Relaxed structures from a DFT study of gaseous Al(vinyl)2; name: divinylaluminium

They can include metastable forms and fragments. An ion may have rearranged or come apart. Learned potentials proposed many of the starting structures.

The neutral form of Al(vinyl)2 (1 Al, 4 C and 6 H atoms, doublet), relaxed in ωB97X-D3(BJ):
11
pbc="F F F"
Al -0.672 -0.013 0.048
C -0.398 2.748 -0.802
C 0.254 1.622 -0.502
H 0.11 3.661 -1.109
H -1.484 2.81 -0.757
H 1.344 1.655 -0.579
C -0.173 -2.761 0.839
C 0.386 -1.608 0.462
H 0.409 -3.652 1.07
H -1.252 -2.869 0.936
H 1.477 -1.595 0.394

The cation of Al(vinyl)2 (1 Al, 4 C and 6 H atoms, charge +1, singlet), relaxed in ωB97X-D3(BJ):
11
pbc="F F F"
Al -0.425 0.163 0.236
C 0.452 -2.188 1.509
C 0.031 -0.931 1.708
H 0.555 -2.637 0.525
H 0.718 -2.831 2.344
H -0.044 -0.559 2.727
C 0.166 1.951 -1.853
C -0.805 1.227 -1.278
H 1.193 1.968 -1.496
H -0.034 2.569 -2.724
H -1.807 1.267 -1.698

The anion of Al(vinyl)2 (1 Al, 4 C and 6 H atoms, charge -1, singlet), relaxed in ωB97X-D3(BJ):
11
pbc="F F F"
Al 0.924 0.184 0.681
C -1.483 -0.286 2.393
C -1.039 -0.21 1.132
H -2.522 -0.493 2.666
H -0.801 -0.14 3.233
H -1.811 -0.375 0.366
C 1.765 0.356 -2.183
C 0.733 0.13 -1.361
H 2.756 0.578 -1.783
H 1.696 0.338 -3.275
H -0.218 -0.082 -1.871
